Relaxed structures from a DFT study of the aqueous cleavage of the Si-Br bond of SiH3-Br by F⁻; 3 further explicit waters

They can include metastable forms and fragments. Learned potentials proposed many of the starting structures.

The reactants' complex (1 Br, 1 F, 9 H, 3 O and 1 Si atoms, charge -1, singlet), relaxed in B3LYP-D4 in a continuum of water:
15
pbc="F F F"
Si 0.148 0.894 -1.766
Br 0.658 -1.164 -2.574
F -0.338 -0.631 1.359
O -0.835 1.854 1.876
O 2.213 -1.028 1.196
O -2.034 -2.084 0.067
H 0.279 1.828 -2.905
H -1.24 0.843 -1.273
H 1.123 1.207 -0.705
H -0.1 2.355 1.495
H -0.631 0.899 1.661
H 2.541 -0.356 0.582
H 1.227 -0.866 1.242
H -1.646 -2.234 -0.807
H -1.366 -1.518 0.55

The products' complex (1 Br, 1 F, 9 H, 3 O and 1 Si atoms, charge -1, singlet), relaxed in B3LYP-D4 in a continuum of water:
15
pbc="F F F"
Si 1.63 0.505 -1.636
Br 0.918 -2.309 -0.204
F 1.989 1.942 -2.372
O -1.612 1.127 1.49
O -2.076 -0.915 -0.307
O 0.821 -0.039 2.294
H 2.764 0.281 -0.722
H 1.551 -0.452 -2.754
H 0.347 0.766 -0.963
H -1.834 0.431 0.824
H -1.447 1.926 0.968
H -2.727 -1.555 0.019
H -1.218 -1.402 -0.296
H 0.909 -0.729 1.603
H -0.014 0.421 2.056

An intermediate (1 Br, 1 F, 9 H, 3 O and 1 Si atoms, charge -1, singlet), relaxed in B3LYP-D4 in a continuum of water:
15
pbc="F F F"
Si -1.257 -1.25 -1.648
Br -1.809 -3.004 -3.833
F -0.923 -0.199 -0.337
O 1.86 1.331 2.273
O 0.773 2.025 -0.165
O 0.105 -0.867 2.278
H -2.635 -0.815 -1.923
H -1.062 -2.529 -0.948
H -0.196 -0.792 -2.56
H 0.735 -0.115 2.356
H 1.618 2.019 2.912
H 1.404 1.999 -0.901
H 1.522 1.658 1.404
H 0.178 1.265 -0.319
H -0.313 -0.727 1.411

A reactant or product on its own (1 F, 3 H and 1 Si atoms, singlet), relaxed in B3LYP-D4 in a continuum of water:
5
pbc="F F F"
F 0.421 0.826 1.262
Si -0.018 -0.035 -0.053
H 1.134 -0.027 -0.979
H -0.341 -1.401 0.409
H -1.196 0.637 -0.639
